Y2PF3 (Cmmm)

The formula and the starting structure were drawn at random, so another structure may well be more stable.

Method
We optimised the atoms and lattice with plane-wave r2SCAN in VASP, keeping the symmetry. We then ran G0W0@PBE (ABINIT) on the result. For comparison we relaxed it with PBEsol (GPAW) and the machine-learned potential PET-MAD-S 1.6.

Computing times, on virtual CPUs of a shared Intel Xeon server
Method | k-points | One run
r2SCAN (VASP) | 5×5×7 | not given
PBEsol (GPAW) | 5×5×7 | 1.9 min on 2 CPUs
GLLB-SC (GPAW) | 5×5×7 | 2.3 min on 2 CPUs
HSE06@PBE (GPAW) | 3×3×4 | 89 s on 2 CPUs
G0W0@PBE (ABINIT) | 2×2×3 | not given
PET-MAD-S 1.6 | n/a | under 1 s on 1 CPU
One run is the wall time to compute the 6-atom cell from scratch, at fixed geometry with those k-points, plus any analysis of its bands, orbitals and charges, which differs between methods.

The G0W0@PBE k-mesh misses a band edge, which was reached by a step of 0.18 eV along the r2SCAN bands. The formation energy's elemental references include orthorhombic P.

Structure
The crystal is orthorhombic (Cmmm). Its primitive cell in POSCAR format:
Y2PF3
1.0
3.9674 -4.3061 0
3.9674 4.3061 0
0 0 4.1935
F P Y
3 1 2
Direct
0.5 0 0.5
0 0.5 0.5
0 0 0.5
0.5 0.5 0
0.7237 0.7237 0.5
0.2763 0.2763 0.5

Y has 3 F at 2.16 to 2.19 and 2 P at 2.75 Å.

Properties
Band gap (eV): r2SCAN gives 1.19, G0W0@PBE gives 2.54, PBEsol gives 0.87
Formation energy (eV/atom): r2SCAN gives −3.225, PBEsol gives −2.937, PET-MAD-S 1.6 gives −3.221
Volume per atom (Å³): r2SCAN gives 23.88, PBEsol gives 23.33, PET-MAD-S 1.6 gives 24.01
Bulk modulus (GPa): PBEsol gives 67, PET-MAD-S 1.6 gives 64
Harmonic-mean electron mass (m_e): r2SCAN gives 0.908, PBEsol gives 0.913
Shear modulus (GPa): PBEsol gives 25, PET-MAD-S 1.6 gives 27

In r2SCAN the gap is nearly direct; the valence edge is mainly P p and F p; the conduction edge is mainly Y d.

Stability
At 0 K, r2SCAN finds it unstable, with imaginary vibration at the zone centre (down to 42i cm⁻¹).